Relaxed structures: Pnma SrRuO3(010) on P4/mmm CoPt(001)

1 cell of SrRuO3(010) on 4 of CoPt(001), with [001] along [100]; the film is strained by −3.4% and −4.0% in the plane and +4.1% along its normal. The learned potential PET-MAD placed the film on the substrate, for up to three pairs of terminations. DFT then relaxed up to 6 Å on each side of the interface, with the rest of the substrate held and the rest of the film rigid, and the same atoms of each slab alone.

The interface (16 Co, 18 O, 16 Pt, 6 Ru and 6 Sr atoms), relaxed in r2SCAN+rVV10:
62
Lattice="5.3438 0 0 0 5.3438 0 0 0 38.4" pbc="T T F"
Pt 1.336 1.336 6.619
Pt 4.008 1.336 6.619
Pt 1.336 4.008 6.619
Pt 4.008 4.008 6.619
Co 0 0 8.474
Co 2.672 0 8.474
Co 0 2.672 8.474
Co 2.672 2.672 8.474
Pt 1.336 1.336 10.33
Pt 4.008 1.336 10.33
Pt 1.336 4.008 10.33
Pt 4.008 4.008 10.33
Co 0 0 12.185
Co 2.672 0 12.185
Co 0 2.672 12.185
Co 2.672 2.672 12.185
Pt 1.336 1.336 14.041
Pt 4.008 1.336 14.041
Pt 1.336 4.008 14.041
Pt 4.008 4.008 14.041
Co 2.659 0.009 15.899
Co 0.014 2.653 15.896
Co 2.686 2.681 15.899
Co 5.331 5.325 15.896
Pt 1.335 1.329 17.756
Pt 4.012 1.328 17.774
Pt 1.335 4 17.773
Pt 4.011 4.001 17.756
Co 0.082 0.063 19.637
Co 2.614 2.593 19.603
Co 5.266 2.735 19.636
Co 2.733 5.265 19.603
Ru 4.011 1.323 21.418
Ru 1.339 3.995 21.416
O 2.335 2.318 21.501
O 3.015 4.99 21.502
O 0.325 0.308 21.601
O 5.025 2.98 21.599
Sr 1.328 1.381 23.639
Sr 4.025 4.054 23.638
O 3.898 1.308 23.763
O 1.455 3.979 23.764
O 0.314 0.268 25.617
O 5.039 2.939 25.617
Ru 4.02 1.292 25.736
Ru 1.333 3.964 25.736
O 2.386 2.338 25.892
O 2.967 5.01 25.892
Sr 1.359 1.159 27.796
O 4.308 1.298 27.796
Sr 3.995 3.83 27.796
O 1.046 3.969 27.796
O 2.522 2.458 29.603
O 2.832 5.13 29.603
Ru 4.013 1.278 29.838
Ru 1.341 3.95 29.838
O 0.16 0.098 30.072
O 5.194 2.77 30.072
O 3.718 1.258 31.88
Sr 1.323 1.397 31.88
O 1.636 3.93 31.88
Sr 4.03 4.069 31.88

The strained slab of Pnma SrRuO3(010) alone (18 O, 6 Ru and 6 Sr atoms), relaxed in r2SCAN+rVV10:
30
Lattice="5.3438 0 0 0 5.3438 0 0 0 24" pbc="T T F"
O 2.505 2.46 6.815
O 2.85 5.132 6.815
Ru 3.967 1.293 7.117
Ru 1.389 3.965 7.117
O 0.155 0.114 7.254
O 5.201 2.786 7.255
Sr 1.295 1.413 9.021
Sr 4.061 4.085 9.021
O 3.728 1.316 9.087
O 1.628 3.988 9.087
O 0.282 0.225 10.916
O 5.073 2.897 10.916
Ru 4.021 1.287 11.131
Ru 1.334 3.959 11.131
O 2.401 2.353 11.29
O 2.954 5.025 11.291
Sr 1.359 1.157 13.138
O 4.309 1.296 13.138
Sr 3.996 3.829 13.138
O 1.047 3.968 13.138
O 2.523 2.456 14.946
O 2.833 5.128 14.946
Ru 4.014 1.277 15.18
Ru 1.342 3.948 15.18
O 0.161 0.097 15.415
O 5.194 2.769 15.415
O 3.719 1.257 17.223
Sr 1.324 1.396 17.223
O 1.637 3.929 17.223
Sr 4.031 4.068 17.223
